Relaxed structures from a DFT study of Zr at the (10-12)[1-210] symmetric tilt grain boundary in hcp Ru

They can include metastable forms and reference structures, such as a clean host or a free molecule. Learned potentials proposed many of the starting structures, and made any amorphous part.

A slab (127 Ru and 1 Zr atoms), relaxed in r2SCAN with the first 24 atoms held:
128
Lattice="5.4082 6.3328 0 -5.4082 6.3328 0 0 0 37.48" pbc="T T F"
Ru -1.355 2.979 18.369
Ru 1.349 2.979 18.369
Ru -1.355 9.312 18.369
Ru 1.349 9.312 18.369
Ru -4.059 5.704 19.002
Ru -1.355 5.704 19.002
Ru 1.349 5.704 19.002
Ru 4.053 5.704 19.002
Ru -0.003 1.263 20.306
Ru -2.707 3.853 20.322
Ru -0.003 3.853 20.322
Ru 2.701 3.853 20.322
Ru -2.707 7.596 20.306
Ru -0.003 7.596 20.306
Ru 2.701 7.596 20.306
Ru -0.003 10.186 20.322
Ru -4.059 5.711 21.623
Ru -1.355 5.711 21.623
Ru 1.349 5.712 21.623
Ru 4.053 5.711 21.623
Ru -1.355 2.977 22.276
Ru 1.349 2.977 22.276
Ru -1.355 9.31 22.276
Ru 1.349 9.31 22.276
Ru -4.058 6.784 6.493
Ru -1.354 6.784 6.493
Ru 1.35 6.784 6.493
Ru 4.054 6.784 6.493
Ru 0 2.437 7.448
Ru -2.704 8.77 7.448
Ru 0 8.77 7.448
Ru 2.704 8.77 7.448
Ru -2.705 5.085 7.916
Ru -0.001 5.084 7.916
Ru 2.704 5.085 7.917
Ru -0.001 11.417 7.916
Ru -4.057 7.07 8.952
Ru -1.353 7.07 8.952
Ru 1.351 7.07 8.952
Ru 4.055 7.07 8.952
Ru -1.352 3.334 9.516
Ru 1.352 3.334 9.517
Ru -1.352 9.667 9.517
Ru 1.352 9.667 9.516
Ru -2.705 5.328 10.547
Ru -0.001 5.328 10.547
Ru 2.703 5.328 10.547
Ru -0.001 11.661 10.547
Ru -0.001 1.597 11.076
Ru -2.705 7.93 11.076
Ru -0.001 7.93 11.076
Ru 2.703 7.93 11.076
Ru -1.353 3.614 12.142
Ru 1.351 3.614 12.142
Ru -1.353 9.947 12.142
Ru 1.351 9.947 12.142
Ru -4.058 6.196 12.646
Ru -1.353 6.196 12.646
Ru 1.351 6.196 12.646
Ru 4.055 6.196 12.646
Ru -0.002 1.873 13.701
Ru -2.706 8.205 13.701
Ru -0.002 8.205 13.701
Ru 2.702 8.205 13.701
Ru -2.706 4.467 14.236
Ru -0.002 4.467 14.236
Ru 2.702 4.467 14.236
Ru -0.002 10.8 14.236
Ru -4.059 6.483 15.286
Ru -1.354 6.483 15.286
Ru 1.35 6.483 15.286
Ru 4.054 6.483 15.286
Ru -1.354 2.739 15.787
Ru 1.35 2.739 15.787
Ru -1.354 9.072 15.787
Ru 1.35 9.072 15.787
Ru -2.706 4.73 16.863
Ru -0.002 4.73 16.863
Ru 2.702 4.73 16.863
Ru -0.002 11.062 16.863
Ru -0.003 0.981 17.398
Ru -2.707 7.313 17.398
Ru -0.003 7.313 17.398
Ru 2.701 7.314 17.399
Ru -0.004 0.981 23.23
Ru -2.707 7.312 23.23
Ru -0.002 7.314 23.229
Ru 2.701 7.306 23.248
Ru -2.706 4.723 23.771
Ru -0.004 4.731 23.768
Ru 2.702 4.726 23.773
Ru -0.001 11.064 23.769
Ru -1.351 2.738 24.858
Ru 1.35 2.745 24.857
Ru -1.355 9.078 24.857
Ru 1.347 9.071 24.858
Ru -4.062 6.491 25.327
Ru -1.351 6.492 25.327
Ru 1.349 6.49 25.335
Ru 4.055 6.491 25.334
Ru -2.706 4.473 26.386
Ru 0.004 4.468 26.4
Ru 2.702 4.466 26.424
Ru -0.01 10.8 26.401
Ru -2.706 8.203 26.945
Ru 2.702 8.184 26.94
Ru 0.001 1.869 26.951
Ru -0.005 8.202 26.95
Ru -4.05 6.211 27.96
Ru -1.36 6.212 27.959
Ru 1.36 6.197 27.979
Ru 4.047 6.197 27.978
Ru -1.343 3.623 28.503
Ru 1.353 3.588 28.534
Ru -1.357 9.921 28.536
Ru 1.339 9.954 28.503
Ru 2.704 8.022 29.521
Ru -0.024 1.578 29.589
Ru 0.024 7.911 29.588
Ru -2.705 7.959 29.567
Ru -2.705 5.307 30.028
Ru -0.066 5.301 30.029
Ru 0.064 11.634 30.029
Zr 2.704 5.519 30.441
Ru -1.347 3.317 30.985
Ru 1.32 3.273 31.017
Ru -1.319 9.604 31.017
Ru 1.347 9.65 30.985

A slab (127 Ru and 1 Zr atoms), relaxed in r2SCAN with the first 24 atoms held:
128
Lattice="5.4082 6.3328 0 -5.4082 6.3328 0 0 0 37.48" pbc="T T F"
Ru -1.355 2.979 18.369
Ru 1.349 2.979 18.369
Ru -1.355 9.312 18.369
Ru 1.349 9.312 18.369
Ru -4.059 5.704 19.002
Ru -1.355 5.704 19.002
Ru 1.349 5.704 19.002
Ru 4.053 5.704 19.002
Ru -0.003 1.263 20.306
Ru -2.707 3.853 20.322
Ru -0.003 3.853 20.322
Ru 2.701 3.853 20.322
Ru -2.707 7.596 20.306
Ru -0.003 7.596 20.306
Ru 2.701 7.596 20.306
Ru -0.003 10.186 20.322
Ru -4.059 5.711 21.623
Ru -1.355 5.711 21.623
Ru 1.349 5.712 21.623
Ru 4.053 5.711 21.623
Ru -1.355 2.977 22.276
Ru 1.349 2.977 22.276
Ru -1.355 9.31 22.276
Ru 1.349 9.31 22.276
Ru -4.058 6.783 6.493
Ru -1.354 6.783 6.493
Ru 1.351 6.783 6.493
Ru 4.055 6.783 6.493
Ru 0 2.437 7.448
Ru -2.704 8.77 7.448
Ru 0 8.77 7.448
Ru 2.704 8.77 7.448
Ru -2.705 5.084 7.916
Ru 0 5.084 7.916
Ru 2.704 5.084 7.916
Ru -0.001 11.417 7.916
Ru -4.057 7.07 8.952
Ru -1.353 7.07 8.952
Ru 1.351 7.07 8.952
Ru 4.055 7.07 8.952
Ru -1.352 3.333 9.516
Ru 1.352 3.334 9.516
Ru -1.352 9.666 9.516
Ru 1.352 9.666 9.516
Ru -2.705 5.328 10.547
Ru -0.001 5.328 10.547
Ru 2.703 5.328 10.547
Ru -0.001 11.661 10.547
Ru -0.001 1.597 11.076
Ru -2.705 7.93 11.076
Ru -0.001 7.93 11.076
Ru 2.703 7.93 11.076
Ru -1.353 3.614 12.142
Ru 1.351 3.614 12.141
Ru -1.353 9.947 12.142
Ru 1.351 9.947 12.141
Ru -4.058 6.196 12.646
Ru -1.353 6.196 12.646
Ru 1.351 6.196 12.646
Ru 4.055 6.196 12.646
Ru -0.002 1.872 13.701
Ru -2.706 8.205 13.701
Ru -0.002 8.205 13.701
Ru 2.702 8.205 13.701
Ru -2.706 4.467 14.236
Ru -0.002 4.467 14.236
Ru 2.702 4.467 14.236
Ru -0.002 10.8 14.236
Ru -4.059 6.483 15.286
Ru -1.354 6.483 15.286
Ru 1.35 6.483 15.286
Ru 4.054 6.483 15.287
Ru -1.354 2.739 15.787
Ru 1.35 2.739 15.787
Ru -1.354 9.072 15.787
Ru 1.35 9.072 15.787
Ru -2.706 4.729 16.863
Ru -0.002 4.729 16.863
Ru 2.703 4.73 16.863
Ru -0.002 11.063 16.863
Ru -0.003 0.981 17.399
Ru -2.707 7.313 17.398
Ru -0.002 7.313 17.398
Ru 2.701 7.314 17.399
Ru -0.003 0.98 23.233
Ru -2.706 7.315 23.237
Ru -0.004 7.315 23.236
Ru 2.701 7.313 23.233
Ru -2.704 4.73 23.764
Ru -0.004 4.73 23.765
Ru 2.702 4.73 23.764
Ru -0.002 11.063 23.764
Ru -1.355 2.734 24.867
Ru 1.346 2.74 24.859
Ru -1.354 9.073 24.859
Ru 1.353 9.074 24.86
Ru -4.058 6.481 25.334
Ru -1.354 6.485 25.339
Ru 1.35 6.481 25.334
Ru 4.054 6.491 25.344
Ru -2.712 4.465 26.394
Ru 0.004 4.465 26.395
Ru 2.696 4.484 26.394
Ru 0.004 10.816 26.395
Ru -0.004 1.856 26.944
Ru -2.704 8.208 26.943
Ru -0.004 8.208 26.943
Ru 2.705 8.189 26.944
Ru -4.052 6.209 27.95
Ru -1.354 6.226 27.969
Ru 1.345 6.208 27.95
Ru 4.055 6.184 27.988
Ru -1.355 3.608 28.522
Ru 1.364 3.61 28.545
Ru 1.335 9.943 28.545
Ru -1.355 9.957 28.551
Ru -0.002 1.615 29.577
Ru -2.739 7.922 29.562
Ru 0.032 7.922 29.561
Ru 2.702 7.947 29.577
Ru -2.703 5.321 30.025
Ru -0.003 5.321 30.024
Ru 2.662 5.337 30.023
Ru 0.04 11.669 30.024
Ru -1.354 3.326 30.981
Ru 1.262 3.33 31.011
Ru 1.437 9.662 31.01
Zr -1.354 9.574 31.25

A slab (127 Ru and 1 Zr atoms), relaxed in r2SCAN with the first 24 atoms held:
128
Lattice="5.4082 6.3328 0 -5.4082 6.3328 0 0 0 37.48" pbc="T T F"
Ru -1.355 2.979 18.369
Ru 1.349 2.979 18.369
Ru -1.355 9.312 18.369
Ru 1.349 9.312 18.369
Ru -4.059 5.704 19.002
Ru -1.355 5.704 19.002
Ru 1.349 5.704 19.002
Ru 4.053 5.704 19.002
Ru -0.003 1.263 20.306
Ru -2.707 3.853 20.322
Ru -0.003 3.853 20.322
Ru 2.701 3.853 20.322
Ru -2.707 7.596 20.306
Ru -0.003 7.596 20.306
Ru 2.701 7.596 20.306
Ru -0.003 10.186 20.322
Ru -4.059 5.711 21.623
Ru -1.355 5.711 21.623
Ru 1.349 5.712 21.623
Ru 4.053 5.711 21.623
Ru -1.355 2.977 22.276
Ru 1.349 2.977 22.276
Ru -1.355 9.31 22.276
Ru 1.349 9.31 22.276
Ru 1.291 6.898 6.43
Ru 4.111 6.899 6.43
Ru -4.092 6.745 6.475
Ru -1.322 6.745 6.476
Ru 0.055 2.492 7.445
Ru -2.706 8.622 7.428
Ru -0.055 8.826 7.444
Ru 2.703 8.77 7.446
Zr 2.705 4.921 7.529
Ru -2.704 5.069 7.92
Ru -0.044 5.083 7.93
Ru 0.044 11.415 7.928
Ru 1.345 7.088 8.945
Ru 4.06 7.086 8.945
Ru -4.068 7.067 8.969
Ru -1.343 7.068 8.969
Ru -1.342 3.346 9.519
Ru 1.342 3.323 9.525
Ru -1.345 9.656 9.525
Ru 1.339 9.678 9.52
Ru -2.706 5.319 10.537
Ru 0.011 5.336 10.541
Ru 2.702 5.35 10.536
Ru -0.014 11.669 10.54
Ru 0.002 1.601 11.083
Ru -2.705 7.932 11.08
Ru -0.006 7.934 11.083
Ru 2.703 7.915 11.052
Ru -1.355 3.612 12.138
Ru 1.353 3.621 12.146
Ru 1.351 9.945 12.139
Ru -1.357 9.954 12.147
Ru -4.059 6.196 12.65
Ru 4.055 6.205 12.65
Ru -1.353 6.195 12.65
Ru 1.349 6.206 12.65
Ru -0.004 1.869 13.695
Ru -2.706 8.205 13.7
Ru 0 8.202 13.695
Ru 2.702 8.207 13.694
Ru -2.706 4.459 14.224
Ru -0.003 4.47 14.235
Ru 2.702 4.465 14.236
Ru -0.001 10.803 14.235
Ru -4.059 6.486 15.29
Ru -1.355 6.486 15.29
Ru 1.348 6.485 15.288
Ru 4.055 6.485 15.287
Ru -1.356 2.742 15.787
Ru 1.349 2.742 15.786
Ru -1.354 9.074 15.787
Ru 1.35 9.075 15.787
Ru -2.706 4.733 16.863
Ru -0.002 4.731 16.862
Ru 2.702 4.729 16.862
Ru -0.002 11.064 16.862
Ru -0.004 0.981 17.4
Ru -2.707 7.311 17.393
Ru -0.002 7.314 17.4
Ru 2.701 7.313 17.397
Ru -0.003 0.98 23.232
Ru -2.707 7.313 23.232
Ru -0.003 7.313 23.232
Ru 2.701 7.313 23.232
Ru -2.706 4.73 23.766
Ru -0.002 4.73 23.766
Ru 2.702 4.73 23.767
Ru -0.002 11.063 23.767
Ru -1.354 2.742 24.86
Ru 1.35 2.743 24.86
Ru -1.354 9.075 24.86
Ru 1.35 9.075 24.86
Ru -4.058 6.49 25.331
Ru -1.354 6.49 25.331
Ru 1.35 6.49 25.331
Ru 4.054 6.49 25.331
Ru -2.707 4.472 26.396
Ru -0.002 4.472 26.396
Ru 2.702 4.472 26.396
Ru -0.002 10.805 26.396
Ru -0.002 1.861 26.943
Ru -2.706 8.194 26.943
Ru -0.002 8.194 26.943
Ru 2.702 8.194 26.943
Ru -4.057 6.204 27.969
Ru -1.353 6.204 27.969
Ru 1.351 6.204 27.969
Ru 4.055 6.204 27.969
Ru -1.355 3.608 28.525
Ru 1.349 3.608 28.525
Ru -1.355 9.941 28.525
Ru 1.349 9.941 28.525
Ru -0.002 1.622 29.576
Ru -2.706 7.955 29.576
Ru -0.002 7.955 29.576
Ru 2.702 7.955 29.576
Ru -2.705 5.313 30.031
Ru -0.001 5.313 30.031
Ru 2.703 5.313 30.031
Ru -0.001 11.646 30.031
Ru -1.354 3.325 30.985
Ru 1.35 3.325 30.985
Ru -1.354 9.658 30.985
Ru 1.35 9.658 30.985

A slab (128 Ru and 1 Zr atoms), relaxed in r2SCAN with the first 24 atoms held:
129
Lattice="5.4082 6.3328 0 -5.4082 6.3328 0 0 0 37.48" pbc="T T F"
Ru -1.355 2.979 18.369
Ru 1.349 2.979 18.369
Ru -1.355 9.312 18.369
Ru 1.349 9.312 18.369
Ru -4.059 5.704 19.002
Ru -1.355 5.704 19.002
Ru 1.349 5.704 19.002
Ru 4.053 5.704 19.002
Ru -0.003 1.263 20.306
Ru -2.707 3.853 20.322
Ru -0.003 3.853 20.322
Ru 2.701 3.853 20.322
Ru -2.707 7.596 20.306
Ru -0.003 7.596 20.306
Ru 2.701 7.596 20.306
Ru -0.003 10.186 20.322
Ru -4.059 5.711 21.623
Ru -1.355 5.711 21.623
Ru 1.349 5.712 21.623
Ru 4.053 5.711 21.623
Ru -1.355 2.977 22.276
Ru 1.349 2.977 22.276
Ru -1.355 9.31 22.276
Ru 1.349 9.31 22.276
Ru -4.057 6.783 6.494
Ru -1.353 6.783 6.494
Ru 1.351 6.783 6.494
Ru 4.055 6.783 6.494
Ru 0 2.437 7.448
Ru -2.704 8.77 7.448
Ru 0.001 8.77 7.449
Ru 2.705 8.77 7.448
Ru -2.704 5.084 7.917
Ru 0 5.084 7.917
Ru 2.704 5.084 7.917
Ru 0 11.417 7.917
Ru -4.057 7.07 8.953
Ru -1.353 7.07 8.953
Ru 1.351 7.07 8.953
Ru 4.056 7.07 8.953
Ru -1.352 3.333 9.517
Ru 1.352 3.333 9.517
Ru -1.352 9.666 9.517
Ru 1.352 9.666 9.517
Ru -2.705 5.328 10.547
Ru -0.001 5.328 10.547
Ru 2.704 5.328 10.547
Ru -0.001 11.661 10.547
Ru 0 1.597 11.077
Ru -2.705 7.929 11.077
Ru -0.001 7.929 11.076
Ru 2.704 7.929 11.076
Ru -1.353 3.614 12.142
Ru 1.351 3.614 12.142
Ru -1.353 9.946 12.142
Ru 1.351 9.946 12.142
Ru -4.057 6.196 12.647
Ru -1.353 6.196 12.647
Ru 1.351 6.196 12.646
Ru 4.055 6.196 12.647
Ru -0.002 1.872 13.701
Ru -2.706 8.205 13.701
Ru -0.001 8.205 13.701
Ru 2.702 8.205 13.701
Ru -2.706 4.467 14.236
Ru -0.002 4.467 14.236
Ru 2.703 4.467 14.236
Ru -0.002 10.8 14.236
Ru -4.059 6.483 15.287
Ru -1.354 6.483 15.287
Ru 1.35 6.483 15.287
Ru 4.054 6.483 15.287
Ru -1.354 2.739 15.787
Ru 1.35 2.739 15.787
Ru -1.354 9.072 15.787
Ru 1.35 9.072 15.787
Ru -2.706 4.73 16.863
Ru -0.002 4.73 16.863
Ru 2.702 4.73 16.863
Ru -0.002 11.062 16.863
Ru -0.003 0.981 17.399
Ru -2.707 7.314 17.399
Ru -0.003 7.314 17.399
Ru 2.701 7.314 17.399
Ru -0.001 0.981 23.233
Ru -2.709 7.314 23.233
Ru -0.003 7.312 23.234
Ru 2.701 7.312 23.233
Ru -2.705 4.731 23.769
Ru -0.002 4.73 23.768
Ru 2.702 4.73 23.768
Ru -0.003 11.064 23.769
Ru -1.356 2.743 24.857
Ru 1.35 2.743 24.853
Ru -1.352 9.075 24.857
Ru 1.35 9.073 24.857
Ru -4.058 6.487 25.336
Ru -1.356 6.489 25.333
Ru 1.35 6.486 25.338
Ru 4.055 6.489 25.333
Ru -2.709 4.469 26.403
Ru 0.002 4.47 26.4
Ru 2.698 4.47 26.4
Ru 0 10.802 26.405
Ru 0.002 1.878 26.928
Ru -2.709 8.21 26.928
Ru 0.001 8.198 26.941
Ru 2.7 8.198 26.94
Ru -4.057 6.198 27.987
Ru -1.362 6.205 27.968
Ru 1.352 6.203 27.971
Ru 4.064 6.205 27.967
Ru -1.348 3.607 28.511
Ru 1.35 3.615 28.545
Ru -1.361 9.938 28.512
Ru 1.351 9.926 28.533
Ru -0.038 1.593 29.594
Ru -2.67 7.926 29.595
Ru -0.003 7.96 29.581
Ru 2.704 7.961 29.58
Ru -0.014 5.331 30.027
Ru 2.718 5.332 30.027
Ru -2.704 5.304 30.063
Ru 0.001 11.635 30.063
Ru -1.345 3.331 30.999
Ru 1.353 3.38 31.037
Ru 1.351 9.626 31.006
Ru -1.36 9.662 31
Zr -4.068 7.033 31.627
